Relaxed point defects in Zr4SeS7 (P3m1)

Each is one defect in a periodic cell, named by the atoms that it adds and removes. Nearby atoms may have rearranged, and its site needn't be the most stable one. Unless it was free, the lattice is the bulk crystal's, which may come from another functional.

One S vacancy (S27Se4Zr16, charge +2), loosely relaxed in r2SCAN+rVV10:
47
Lattice="7.376 0 -5.9214 7.376 0 5.9214 0 -12.7756 0" pbc="T T T"
S 9.205 -11.727 -4.376
S 7.323 -8.495 -4.392
S 5.536 -5.392 -4.364
S 7.394 -2.153 -4.34
Zr 5.546 -9.85 -3.195
Zr 7.605 -6.283 -3.204
Zr 9.196 -9.579 -2.995
Zr 5.505 -3.222 -2.969
Zr 11.12 -6.397 -2.892
Zr 9.294 -3.144 -2.9
Zr 3.652 -0.075 -2.913
Zr 7.409 -0.075 -2.881
S 7.307 -10.623 -1.569
S 9.161 -7.419 -1.572
S 3.665 -4.351 -1.554
S 12.905 -7.469 -1.48
S 11.083 -4.264 -1.471
S 1.841 -1.062 -1.463
S 5.524 -1.126 -1.493
S 9.235 -1.074 -1.463
Se 3.769 -10.598 -1.387
Se 11.05 -10.621 -1.353
Se 7.368 -4.374 -1.399
S 1.961 -5.26 1.442
S 9.106 -5.256 1.449
S 12.914 -11.861 1.451
S 5.534 -11.711 1.53
S 9.233 -11.724 1.547
S 3.687 -8.496 1.531
S 7.376 -8.5 1.505
S 5.525 -5.319 1.547
S 3.681 -2.127 1.533
S 11.037 -2.132 1.545
S 11.126 -8.485 1.561
S 7.373 -2.13 1.562
Zr 10.839 -6.261 2.75
Zr 5.541 -9.581 2.927
Zr 9.223 -9.578 2.924
Zr 3.696 -12.756 2.955
Zr 7.368 -12.741 2.997
Zr 7.307 -6.414 2.994
Zr 5.511 -3.167 2.983
Zr 9.176 -3.137 3.017
S 9.267 -7.414 4.345
S 7.39 -10.61 4.401
S 5.528 -1.043 4.415
Se 7.349 -4.257 4.604

One Se vacancy (S28Se3Zr16, charge +2), loosely relaxed in r2SCAN+rVV10:
47
Lattice="7.376 0 -5.9214 7.376 0 5.9214 0 -12.7756 0" pbc="T T T"
S 7.275 -8.446 -4.503
S 5.536 -11.695 -4.393
S 5.534 -5.318 -4.37
S 9.214 -5.338 -4.353
S 7.392 -2.142 -4.36
S 9.283 -11.684 -4.346
Zr 8.99 -9.452 -3.186
Zr 5.5 -3.153 -2.964
Zr 7.393 0.001 -2.951
Zr 5.482 -9.581 -2.945
Zr 3.69 -6.363 -2.905
Zr 11.066 -6.42 -2.916
Zr 7.321 -6.348 -2.912
Zr 9.206 -3.262 -2.912
S 7.423 -10.593 -1.568
S 9.197 -7.553 -1.552
S 9.297 -1.047 -1.553
S 1.862 -7.458 -1.489
S 5.519 -7.458 -1.488
S 11.067 -4.311 -1.476
S 3.691 -4.237 -1.496
S 5.543 -1.04 -1.516
Se 3.689 -10.664 -1.325
Se 7.361 -4.25 -1.296
S 7.481 -8.449 1.415
S 3.69 -2.27 1.432
S 9.219 -11.698 1.531
S 11.067 -8.501 1.528
S 11.066 -2.128 1.485
S 5.475 -11.685 1.575
S 3.69 -8.573 1.566
S 5.543 -5.338 1.569
S 9.223 -5.319 1.551
S 7.365 -2.141 1.563
Zr 5.766 -9.453 2.734
Zr 3.692 -0.287 2.75
Zr 11.069 -0.028 2.922
Zr 9.275 -9.582 2.974
Zr 7.436 -6.351 3.008
Zr 5.552 -3.262 3.01
Zr 9.257 -3.154 2.957
Zr 7.363 0 2.977
S 7.334 -10.591 4.354
S 5.56 -7.554 4.369
S 5.459 -1.049 4.371
S 9.216 -1.042 4.405
Se 7.397 -4.252 4.624

One Zr vacancy (S28Se4Zr15, charge -4), relaxed in r2SCAN+rVV10:
47
Lattice="7.376 0 -5.9214 7.376 0 5.9214 0 -12.7756 0" pbc="T T T"
S 9.204 -11.863 -4.428
S 5.52 -11.723 -4.396
S 7.288 -8.47 -4.444
S 5.52 -5.313 -4.388
S 9.228 -5.309 -4.411
S 7.371 -2.168 -4.38
Zr 10.984 -12.675 -2.974
Zr 5.689 -9.58 -2.976
Zr 7.459 -6.527 -2.99
Zr 11.007 -6.497 -2.96
Zr 3.726 -6.42 -2.977
Zr 5.555 -3.194 -2.971
Zr 9.245 -3.185 -2.972
Zr 3.717 -12.772 -2.934
Zr 7.439 -12.667 -2.941
S 7.296 -10.7 -1.511
S 5.544 -7.454 -1.521
S 9.231 -7.344 -1.517
S 3.684 -4.279 -1.529
S 11.072 -4.235 -1.522
S 5.513 -1.087 -1.524
S 9.223 -1.075 -1.504
Se 11.08 -10.65 -1.399
Se 3.668 -10.648 -1.355
Se 7.376 -4.241 -1.366
S 5.536 -11.717 1.528
S 9.222 -11.721 1.549
S 7.399 -8.513 1.511
S 11.05 -8.521 1.538
S 3.803 -8.432 1.485
S 5.559 -5.291 1.537
S 9.227 -5.314 1.538
S 3.694 -2.147 1.508
S 11.059 -2.115 1.521
S 7.383 -2.117 1.552
Zr 5.406 -9.563 2.932
Zr 9.211 -9.578 2.948
Zr 7.351 -6.429 2.915
Zr 7.347 -12.747 3.017
Zr 5.478 -3.178 2.954
Zr 9.241 -3.186 2.95
S 7.383 -10.641 4.389
S 5.545 -7.446 4.404
S 9.222 -7.448 4.384
S 5.54 -1.075 4.398
S 9.22 -1.079 4.402
Se 7.384 -4.273 4.553

One Zr vacancy (S28Se4Zr15, charge -3, atomic moments summing to 0.6 μB), loosely relaxed in r2SCAN+rVV10:
47
Lattice="7.376 0 -5.9214 7.376 0 5.9214 0 -12.7756 0" pbc="T T T"
S 9.23 -11.77 -4.356
S 5.52 -11.72 -4.403
S 7.28 -8.464 -4.424
S 5.517 -5.317 -4.398
S 9.245 -5.331 -4.398
S 7.382 -2.155 -4.383
Zr 5.657 -9.57 -2.981
Zr 7.444 -6.507 -2.982
Zr 3.72 -6.4 -2.974
Zr 5.547 -3.194 -2.988
Zr 9.227 -3.205 -2.968
Zr 7.417 -12.691 -2.9
Zr 11.013 -6.471 -2.9
Zr 3.703 -0.009 -2.944
S 7.263 -10.714 -1.51
S 5.534 -7.456 -1.515
S 9.223 -7.342 -1.507
S 3.692 -4.271 -1.523
S 11.074 -4.23 -1.505
S 5.509 -1.083 -1.524
S 9.246 -1.078 -1.513
Se 11.053 -10.632 -1.441
Se 7.364 -4.228 -1.357
Se 3.656 -10.661 -1.342
S 5.554 -11.73 1.501
S 9.222 -11.71 1.546
S 3.761 -8.473 1.544
S 7.416 -8.492 1.491
S 11.043 -8.511 1.532
S 5.551 -5.311 1.538
S 9.231 -5.308 1.53
S 3.69 -2.17 1.488
S 7.385 -2.126 1.547
S 11.056 -2.114 1.505
Zr 5.491 -9.537 2.849
Zr 3.627 -12.761 2.876
Zr 7.366 -6.403 2.923
Zr 7.355 -12.766 3.001
Zr 9.225 -9.572 2.966
Zr 5.49 -3.194 2.955
Zr 9.251 -3.183 2.95
S 7.358 -10.65 4.383
S 5.57 -7.471 4.395
S 9.229 -7.444 4.393
S 5.53 -1.061 4.395
S 9.221 -1.073 4.413
Se 7.388 -4.269 4.565

One interstitial S atom (S29Se4Zr16, charge -2), loosely relaxed in r2SCAN+rVV10:
49
Lattice="7.376 0 -5.9214 7.376 0 5.9214 0 -12.7756 0" pbc="T T T"
S 7.373 -8.485 -4.499
S 5.517 -11.794 -4.355
S 9.236 -11.793 -4.354
S 5.52 -5.305 -4.336
S 9.235 -5.3 -4.34
S 7.376 -2.2 -4.317
Zr 5.51 -9.594 -3.109
Zr 9.237 -9.589 -3.112
Zr 7.38 -6.435 -2.991
Zr 7.378 -0.012 -2.999
Zr 3.659 -6.387 -2.905
Zr 11.094 -6.384 -2.908
Zr 5.533 -3.214 -2.847
Zr 9.222 -3.213 -2.846
Zr 3.721 -0.039 -2.638
Zr 11.034 -0.042 -2.643
S 7.377 -10.605 -1.735
S 5.545 -7.508 -1.57
S 9.213 -7.508 -1.568
Se 3.647 -10.51 -1.412
Se 11.101 -10.51 -1.421
S 3.692 -4.29 -1.41
S 11.062 -4.29 -1.41
S 5.649 -1.125 -1.396
S 9.103 -1.125 -1.395
Se 7.379 -4.38 -1.269
S 7.378 -10.648 1.079
S 3.687 -8.44 1.438
S 11.067 -8.438 1.435
S 5.108 -11.967 1.531
S 9.645 -11.964 1.536
S 7.377 -7.993 1.464
S 7.377 -2.196 1.567
S 5.536 -5.25 1.671
S 9.218 -5.249 1.674
S 3.643 -2.155 1.679
S 11.11 -2.152 1.685
Zr 7.376 -12.635 2.635
Zr 5.648 -9.626 2.597
Zr 9.109 -9.624 2.598
Zr 5.516 -3.15 3.068
Zr 9.236 -3.149 3.073
Zr 7.378 -6.377 3.25
S 7.378 -10.621 4.282
S 5.498 -7.56 4.391
S 9.253 -7.562 4.394
S 5.627 -0.99 4.451
S 9.127 -0.989 4.455
Se 7.375 -4.146 4.719

One interstitial S atom (S29Se4Zr16, charge -1, atomic moments summing to 0.7 μB), loosely relaxed in r2SCAN+rVV10:
49
Lattice="7.376 0 -5.9214 7.376 0 5.9214 0 -12.7756 0" pbc="T T T"
S 7.375 -8.501 -4.505
S 5.499 -11.804 -4.382
S 9.253 -11.805 -4.383
S 5.512 -5.317 -4.345
S 9.242 -5.316 -4.347
S 7.377 -2.218 -4.331
Zr 5.517 -9.603 -3.115
Zr 9.232 -9.603 -3.118
Zr 7.377 -6.438 -3.001
Zr 7.377 -0.036 -3.019
Zr 3.667 -6.39 -2.898
Zr 11.089 -6.385 -2.9
Zr 5.523 -3.222 -2.864
Zr 9.232 -3.223 -2.864
Zr 3.725 -0.047 -2.712
Zr 11.027 -0.047 -2.713
S 7.376 -10.638 -1.746
S 5.547 -7.526 -1.573
S 9.21 -7.524 -1.575
S 1.873 -7.545 -1.5
S 12.879 -7.545 -1.501
Se 3.672 -10.552 -1.403
Se 11.079 -10.55 -1.407
S 3.692 -4.293 -1.417
S 11.062 -4.291 -1.416
S 5.634 -1.12 -1.423
S 9.119 -1.122 -1.423
Se 7.378 -4.37 -1.289
S 7.378 -10.347 1.098
S 5.214 -11.952 1.525
S 9.539 -11.951 1.526
S 3.708 -8.459 1.457
S 11.045 -8.458 1.454
S 7.377 -8.024 1.453
S 3.654 -2.167 1.643
S 7.376 -2.178 1.581
S 11.099 -2.166 1.645
S 5.56 -5.272 1.668
S 9.195 -5.27 1.674
Zr 7.376 -12.65 2.733
Zr 5.619 -9.592 2.718
Zr 9.139 -9.592 2.72
Zr 5.501 -3.149 3.05
Zr 9.251 -3.145 3.056
Zr 7.376 -6.331 3.253
S 7.378 -10.624 4.343
S 5.611 -1.005 4.445
S 9.142 -1.001 4.449
Se 7.376 -4.157 4.72

One interstitial Se atom (S28Se5Zr16, charge -2), loosely relaxed in r2SCAN+rVV10:
49
Lattice="7.376 0 -5.9214 7.376 0 5.9214 0 -12.7756 0" pbc="T T T"
S 7.374 -8.466 -4.573
S 5.493 -11.812 -4.408
S 5.511 -5.291 -4.368
S 9.244 -5.289 -4.369
S 7.377 -2.219 -4.358
Zr 5.505 -9.591 -3.204
Zr 9.242 -9.59 -3.208
Zr 7.379 -0.018 -3.089
Zr 7.378 -6.43 -3.041
Zr 3.667 -6.383 -2.931
Zr 11.09 -6.378 -2.934
Zr 5.528 -3.204 -2.87
Zr 9.226 -3.203 -2.868
Zr 3.723 -0.044 -2.622
Zr 11.029 -0.043 -2.627
S 7.377 -10.597 -1.87
S 5.556 -7.527 -1.625
S 9.203 -7.526 -1.629
Se 3.682 -10.494 -1.44
Se 11.068 -10.492 -1.445
S 3.699 -4.295 -1.429
S 11.055 -4.293 -1.428
S 5.68 -1.118 -1.427
S 9.074 -1.117 -1.425
Se 7.378 -4.385 -1.306
Se 7.378 -10.656 0.902
S 3.707 -8.427 1.391
S 11.045 -8.425 1.389
S 1.884 -11.813 1.51
S 7.376 -7.978 1.472
S 5.102 -11.981 1.552
S 9.653 -11.977 1.558
S 7.376 -2.199 1.557
S 5.543 -5.25 1.657
S 9.212 -5.248 1.664
S 3.655 -2.151 1.673
S 11.099 -2.148 1.675
Zr 7.377 -12.658 2.644
Zr 5.628 -9.618 2.597
Zr 9.127 -9.616 2.599
Zr 5.518 -3.161 3.058
Zr 9.233 -3.157 3.063
Zr 7.377 -6.384 3.261
S 7.377 -10.616 4.248
S 5.483 -7.558 4.384
S 9.271 -7.559 4.385
S 5.619 -1.004 4.457
S 9.133 -1 4.462
Se 7.377 -4.144 4.713

One interstitial Se atom (S28Se5Zr16, charge -1, atomic moments summing to 0.7 μB), loosely relaxed in r2SCAN+rVV10:
49
Lattice="7.376 0 -5.9214 7.376 0 5.9214 0 -12.7756 0" pbc="T T T"
S 7.375 -8.483 -4.57
S 5.506 -5.314 -4.373
S 9.246 -5.311 -4.37
S 7.375 -2.24 -4.372
Zr 5.506 -9.599 -3.208
Zr 9.244 -9.602 -3.212
Zr 7.38 -0.043 -3.113
Zr 7.375 -6.437 -3.037
Zr 3.677 -6.387 -2.919
Zr 11.081 -6.383 -2.922
Zr 5.522 -3.223 -2.884
Zr 9.231 -3.218 -2.882
Zr 3.727 -0.044 -2.722
Zr 11.021 -0.044 -2.724
S 7.377 -10.637 -1.882
S 5.558 -7.549 -1.62
S 9.197 -7.548 -1.625
S 1.892 -7.541 -1.502
S 12.862 -7.541 -1.504
S 5.659 -1.112 -1.466
S 9.093 -1.113 -1.46
Se 3.698 -10.538 -1.435
Se 11.053 -10.537 -1.439
S 3.697 -4.296 -1.432
S 11.055 -4.295 -1.434
Se 7.38 -4.382 -1.316
Se 7.381 -10.337 0.921
S 3.733 -8.447 1.411
S 11.02 -8.444 1.41
S 5.219 -11.975 1.522
S 9.533 -11.973 1.523
S 1.9 -11.818 1.472
S 12.853 -11.817 1.478
S 7.375 -7.977 1.464
S 3.665 -2.171 1.639
S 7.377 -2.178 1.569
S 11.089 -2.17 1.641
S 5.559 -5.27 1.666
S 9.197 -5.268 1.674
Zr 7.376 -12.674 2.749
Zr 5.606 -9.578 2.717
Zr 9.152 -9.578 2.721
Zr 5.513 -3.161 3.047
Zr 9.241 -3.155 3.053
Zr 7.377 -6.338 3.272
S 7.378 -10.615 4.312
S 5.595 -1.007 4.444
S 9.156 -1.004 4.449
Se 7.378 -4.155 4.727

One interstitial Zr atom (S28Se4Zr17, charge +4), loosely relaxed in r2SCAN+rVV10:
49
Lattice="7.376 0 -5.9214 7.376 0 5.9214 0 -12.7756 0" pbc="T T T"
S 7.376 -2.194 -4.531
S 7.378 -8.554 -4.405
S 5.536 -5.371 -4.435
S 9.215 -5.372 -4.437
Zr 7.374 -12.772 -3.399
Zr 5.548 -3.296 -3.083
Zr 9.205 -3.298 -3.082
Zr 5.479 -9.528 -3.019
Zr 9.275 -9.529 -3.017
Zr 7.377 -6.446 -2.956
Zr 3.693 -0.014 -2.964
Zr 3.69 -6.386 -2.949
Zr 11.06 -6.384 -2.948
S 7.379 -10.76 -1.584
S 5.645 -1.036 -1.591
S 9.109 -1.04 -1.597
S 5.529 -7.483 -1.522
S 9.223 -7.484 -1.521
S 3.742 -4.244 -1.532
S 11.011 -4.241 -1.529
Se 3.693 -10.664 -1.363
Se 11.06 -10.665 -1.36
Se 7.374 -4.245 -1.386
S 1.936 -1.094 -1.431
S 12.814 -1.096 -1.428
Zr 7.379 -12.768 0.006
S 1.941 -11.684 1.437
S 12.811 -11.679 1.436
S 3.741 -8.525 1.536
S 7.376 -8.53 1.537
S 11.012 -8.526 1.533
S 5.516 -5.284 1.513
S 9.238 -5.282 1.511
S 3.682 -2.1 1.523
S 11.069 -2.101 1.522
S 5.636 -11.733 1.597
S 9.119 -11.74 1.601
S 7.375 -2.008 1.589
Zr 7.378 -6.344 2.891
Zr 5.454 -3.23 2.99
Zr 9.301 -3.229 2.99
Zr 3.689 -0.012 2.955
Zr 5.569 -9.462 3.056
Zr 9.184 -9.458 3.056
Zr 7.374 -12.771 3.414
S 5.545 -7.395 4.422
S 9.208 -7.396 4.426
S 7.379 -10.571 4.537
Se 7.376 -4.236 4.547

One interstitial Zr atom (S28Se4Zr17, charge +3, atomic moments summing to 0.6 μB), loosely relaxed in r2SCAN+rVV10:
49
Lattice="7.376 0 -5.9214 7.376 0 5.9214 0 -12.7756 0" pbc="T T T"
S 7.376 -2.162 -4.507
S 7.377 -8.543 -4.415
S 5.537 -5.359 -4.427
S 9.214 -5.361 -4.425
Zr 7.376 -12.771 -3.231
Zr 5.553 -3.269 -3.075
Zr 9.2 -3.266 -3.077
Zr 5.489 -9.537 -3.023
Zr 9.268 -9.536 -3.027
Zr 7.375 -6.45 -2.958
Zr 3.696 -0.012 -2.967
Zr 3.691 -6.39 -2.949
Zr 11.061 -6.391 -2.949
S 7.379 -10.694 -1.557
S 9.17 -1.063 -1.553
S 5.528 -7.475 -1.522
S 9.223 -7.476 -1.523
S 3.736 -4.246 -1.536
S 11.016 -4.248 -1.535
S 1.907 -1.084 -1.456
S 5.582 -1.065 -1.545
Se 3.697 -10.66 -1.361
Se 11.052 -10.661 -1.358
Se 7.377 -4.253 -1.387
S 12.845 -1.083 -1.442
Zr 7.377 -12.768 -0.002
S 1.904 -11.695 1.464
S 12.847 -11.689 1.463
S 3.736 -8.523 1.525
S 7.373 -8.527 1.537
S 11.019 -8.524 1.527
S 5.516 -5.289 1.519
S 9.239 -5.292 1.513
S 3.691 -2.107 1.519
S 11.063 -2.107 1.52
S 5.588 -11.713 1.562
S 9.167 -11.717 1.564
S 7.376 -2.062 1.56
Zr 7.379 -6.345 2.897
Zr 5.562 -9.485 3.044
Zr 9.189 -9.479 3.041
Zr 5.463 -3.215 2.997
Zr 9.289 -3.22 2.99
Zr 3.688 -0.012 2.954
Zr 7.369 -0.004 3.275
S 5.549 -7.408 4.417
S 9.208 -7.408 4.421
S 7.377 -10.596 4.501
Se 7.376 -4.245 4.556

S in place of one Zr atom (S29Se4Zr15, charge -2), loosely relaxed in r2SCAN+rVV10:
48
Lattice="7.376 0 -5.9214 7.376 0 5.9214 0 -12.7756 0" pbc="T T T"
S 5.502 -11.744 -4.382
S 7.35 -8.556 -4.367
S 5.517 -5.33 -4.416
S 7.35 -2.16 -4.373
S 9.153 -11.715 -4.274
Zr 7.382 -6.516 -3.107
Zr 10.923 -12.734 -3.026
Zr 3.721 -6.415 -2.964
Zr 5.538 -3.195 -2.954
Zr 9.209 -3.198 -2.981
Zr 7.354 -12.735 -2.854
Zr 5.617 -9.628 -2.925
Zr 3.669 -0.021 -2.947
S 9.511 -9.332 -2.218
S 5.576 -7.442 -1.553
S 11.067 -4.303 -1.58
S 9.37 -7.386 -1.486
S 3.677 -4.286 -1.524
S 5.444 -1.148 -1.489
S 9.224 -1.098 -1.485
S 12.866 -1.007 -1.512
S 7.02 -10.867 -1.357
Se 7.403 -4.326 -1.385
Se 3.582 -10.672 -1.341
Se 11.166 -10.532 -1.29
S 3.986 -8.3 1.189
S 7.462 -8.468 1.429
S 5.472 -11.725 1.507
S 9.204 -11.722 1.528
S 11.065 -8.524 1.549
S 1.835 -5.299 1.464
S 9.247 -5.298 1.521
S 5.625 -5.194 1.474
S 3.668 -2.118 1.512
S 11.055 -2.136 1.516
S 7.362 -2.105 1.556
Zr 5.503 -9.47 2.697
Zr 3.776 -6.409 2.708
Zr 9.218 -9.583 2.942
Zr 7.401 -6.383 2.901
Zr 7.317 -12.725 2.984
Zr 9.229 -3.164 2.957
Zr 5.475 -3.127 2.997
S 7.301 -10.586 4.317
S 5.523 -7.444 4.279
S 9.203 -7.44 4.373
S 9.175 -1.06 4.405
Se 7.369 -4.265 4.555

S in place of one Zr atom (S29Se4Zr15, charge -4), relaxed in r2SCAN+rVV10:
48
Lattice="7.376 0 -5.9214 7.376 0 5.9214 0 -12.7756 0" pbc="T T T"
S 9.186 -5.232 -4.457
S 5.467 -11.717 -4.382
S 7.301 -8.482 -4.448
S 5.482 -5.288 -4.395
S 7.308 -2.194 -4.399
Zr 7.39 -12.711 -2.99
Zr 10.931 -12.584 -2.957
Zr 5.687 -9.561 -2.962
Zr 7.455 -6.507 -3.025
Zr 5.517 -3.177 -2.953
Zr 9.201 -3.151 -2.979
Zr 3.657 0 -2.905
S 10.268 -10.141 -2.636
S 5.548 -7.421 -1.558
S 9.246 -7.247 -1.558
S 7.227 -10.744 -1.503
S 3.643 -4.27 -1.535
S 11.032 -4.181 -1.541
S 5.456 -1.074 -1.51
S 9.19 -1.018 -1.506
Se 3.634 -10.619 -1.368
Se 7.354 -4.225 -1.372
Se 11.428 -10.852 -0.905
S 1.677 -12.068 1.326
S 3.944 -8.189 1.273
S 5.504 -11.689 1.541
S 7.339 -8.495 1.519
S 11.031 -8.498 1.532
S 9.197 -5.295 1.525
S 5.593 -5.21 1.503
S 3.652 -2.063 1.52
S 7.353 -2.076 1.54
S 11.026 -2.1 1.523
S 9.192 -11.698 1.551
Zr 3.637 -6.408 2.85
Zr 9.183 -9.545 2.93
Zr 7.328 -6.405 2.917
Zr 11.075 -6.399 2.931
Zr 9.193 -3.172 2.937
Zr 5.433 -3.136 2.939
Zr 7.312 -12.719 3.006
Zr 5.318 -9.54 2.953
S 7.366 -10.59 4.362
S 5.475 -7.411 4.378
S 9.188 -7.422 4.377
S 5.52 -1.052 4.386
S 9.17 -1.071 4.395
Se 7.347 -4.247 4.544

S in place of one Zr atom (S29Se4Zr15, charge -1, atomic moments summing to 0.7 μB), loosely relaxed in r2SCAN+rVV10:
48
Lattice="7.376 0 -5.9214 7.376 0 5.9214 0 -12.7756 0" pbc="T T T"
S 5.504 -11.723 -4.406
S 7.333 -8.523 -4.423
S 5.495 -5.311 -4.404
S 9.215 -5.308 -4.439
S 7.358 -2.161 -4.376
S 9.168 -11.732 -4.348
Zr 7.341 -6.485 -3.131
Zr 5.609 -9.581 -2.998
Zr 9.207 -3.213 -2.963
Zr 3.683 -0.006 -2.951
Zr 7.391 -12.738 -2.935
Zr 3.701 -6.396 -2.932
Zr 5.548 -3.172 -2.925
S 9.397 -9.414 -2.342
S 11.063 -4.315 -1.559
S 9.308 -7.519 -1.512
S 5.573 -7.443 -1.55
S 3.685 -4.263 -1.508
S 5.496 -1.09 -1.498
S 9.229 -1.074 -1.522
S 12.848 -1.002 -1.521
S 7.178 -10.758 -1.423
Se 7.406 -4.343 -1.367
Se 3.652 -10.651 -1.342
Se 11.053 -10.534 -1.34
S 3.847 -8.396 1.347
S 5.504 -11.716 1.501
S 9.206 -11.71 1.545
S 7.461 -8.461 1.453
S 11.042 -8.506 1.548
S 9.246 -5.296 1.536
S 5.614 -5.228 1.494
S 3.68 -2.156 1.503
S 11.06 -2.138 1.541
S 7.362 -2.111 1.56
Zr 5.559 -9.48 2.72
Zr 3.782 -6.393 2.751
Zr 3.569 0 2.832
Zr 7.409 -6.372 2.941
Zr 7.332 -12.736 2.994
Zr 9.234 -9.58 2.975
Zr 9.221 -3.162 2.973
Zr 5.497 -3.132 3.012
S 7.298 -10.594 4.347
S 5.53 -7.448 4.302
S 9.21 -7.442 4.406
S 9.193 -1.05 4.409
Se 7.365 -4.258 4.588

S in place of one Zr atom (S29Se4Zr15, charge -3, atomic moments summing to 0.7 μB), loosely relaxed in r2SCAN+rVV10:
48
Lattice="7.376 0 -5.9214 7.376 0 5.9214 0 -12.7756 0" pbc="T T T"
S 7.304 -8.469 -4.427
S 5.492 -5.303 -4.384
S 9.212 -5.257 -4.404
S 7.315 -2.172 -4.393
Zr 5.672 -9.561 -2.972
Zr 7.44 -6.498 -3.004
Zr 5.522 -3.188 -2.961
Zr 9.178 -3.143 -2.967
Zr 3.662 -12.755 -2.931
Zr 7.358 -12.697 -2.941
S 10.246 -10.135 -2.857
Zr 10.994 -6.374 -2.916
S 7.255 -10.725 -1.509
S 5.538 -7.436 -1.532
S 9.23 -7.291 -1.515
S 3.649 -4.258 -1.526
S 11.043 -4.168 -1.519
S 5.469 -1.069 -1.524
S 9.216 -0.998 -1.528
Se 3.643 -10.622 -1.351
Se 7.352 -4.221 -1.351
Se 11.302 -10.755 -1.023
S 1.678 -12.064 1.304
S 3.922 -8.199 1.311
S 5.547 -11.703 1.498
S 9.191 -11.696 1.545
S 12.848 -11.705 1.51
S 7.359 -8.486 1.515
S 11.032 -8.495 1.548
S 9.193 -5.306 1.541
S 5.551 -5.248 1.538
S 3.657 -2.092 1.507
S 7.362 -2.087 1.538
S 11.028 -2.106 1.534
Zr 3.579 -12.618 2.874
Zr 5.385 -9.548 2.883
Zr 7.323 -6.396 2.948
Zr 9.196 -3.179 2.947
Zr 5.461 -3.137 2.934
Zr 7.324 -12.733 3.007
Zr 9.192 -9.555 2.952
Zr 11.069 -6.392 2.953
S 7.348 -10.602 4.363
S 5.495 -7.458 4.398
S 9.19 -7.427 4.39
S 9.185 -1.063 4.395
S 5.492 -1.032 4.367
Se 7.346 -4.247 4.567

Se in place of one Zr atom (S28Se5Zr15, charge -2), loosely relaxed in r2SCAN+rVV10:
48
Lattice="7.376 0 -5.9214 7.376 0 5.9214 0 -12.7756 0" pbc="T T T"
S 5.485 -11.711 -4.377
S 7.374 -8.515 -4.434
S 5.528 -5.329 -4.396
S 9.222 -5.341 -4.379
S 9.213 -11.769 -4.334
S 7.414 -2.115 -4.321
Zr 5.489 -9.575 -3.061
Zr 9.207 -9.61 -3.011
Zr 7.377 -6.41 -2.97
Zr 5.539 -3.169 -2.967
Se 7.367 -12.768 -2.921
Zr 3.709 -6.39 -2.926
Zr 11.042 -6.407 -2.923
Zr 9.279 -3.201 -2.914
S 7.341 -10.706 -1.6
S 5.555 -1.03 -1.578
S 5.544 -7.48 -1.526
S 9.209 -7.497 -1.512
S 3.7 -4.256 -1.508
S 11.112 -4.297 -1.483
S 9.255 -1.082 -1.545
Se 3.666 -10.643 -1.375
Se 11.062 -10.666 -1.346
Se 7.379 -4.285 -1.333
S 5.518 -11.696 1.529
S 9.181 -11.683 1.489
S 3.693 -8.535 1.521
S 7.349 -8.513 1.5
S 11.001 -8.495 1.507
S 9.217 -5.327 1.548
S 3.727 -2.166 1.525
S 7.378 -2.143 1.533
S 11.055 -2.141 1.502
S 5.531 -5.331 1.56
Zr 10.996 -12.769 2.912
Zr 5.534 -9.599 2.95
Zr 9.172 -9.591 2.918
Zr 7.376 -6.418 2.959
Zr 5.547 -3.189 3.006
Zr 9.242 -3.178 2.969
Zr 3.753 -0.068 2.979
Zr 7.371 -0.002 2.987
S 7.374 -10.656 4.424
S 5.539 -7.471 4.409
S 9.219 -7.471 4.398
S 9.237 -1.096 4.41
S 5.575 -1.112 4.454
Se 7.404 -4.288 4.601

Se in place of one Zr atom (S28Se5Zr15, charge -1, atomic moments summing to 0.6 μB), relaxed in r2SCAN+rVV10:
48
Lattice="7.376 0 -5.9214 7.376 0 5.9214 0 -12.7756 0" pbc="T T T"
S 9.212 -11.752 -4.358
S 5.534 -11.744 -4.371
S 7.379 -8.521 -4.424
S 5.527 -5.335 -4.386
S 9.23 -5.335 -4.378
S 7.385 -2.105 -4.343
Zr 5.519 -9.6 -3.029
Zr 9.223 -9.608 -3.013
Zr 7.378 -6.414 -2.972
Zr 5.523 -3.178 -2.968
Se 7.372 -12.768 -2.917
Zr 3.697 -6.393 -2.923
Zr 11.056 -6.4 -2.92
Zr 9.242 -3.183 -2.947
S 7.368 -10.717 -1.579
S 5.558 -1.039 -1.565
S 9.204 -1.049 -1.552
S 5.537 -7.489 -1.527
S 9.213 -7.49 -1.518
S 3.687 -4.259 -1.511
S 11.075 -4.269 -1.5
Se 3.681 -10.656 -1.36
Se 11.069 -10.661 -1.345
Se 7.374 -4.28 -1.347
S 5.54 -11.694 1.524
S 9.2 -11.692 1.512
S 3.704 -8.524 1.531
S 7.37 -8.516 1.514
S 11.039 -8.517 1.524
S 5.531 -5.334 1.55
S 9.218 -5.334 1.545
S 3.71 -2.154 1.516
S 7.373 -2.141 1.533
S 11.047 -2.149 1.505
Zr 9.196 -9.592 2.942
Zr 3.735 -0.033 2.949
Zr 11.014 -0.017 2.929
Zr 5.548 -9.595 2.954
Zr 7.375 -6.409 2.96
Zr 5.534 -3.193 2.979
Zr 9.225 -3.19 2.965
Zr 7.375 -0.006 2.991
S 7.378 -10.652 4.423
S 5.539 -7.469 4.412
S 9.216 -7.469 4.407
S 5.54 -1.105 4.428
S 9.225 -1.102 4.415
Se 7.385 -4.28 4.597
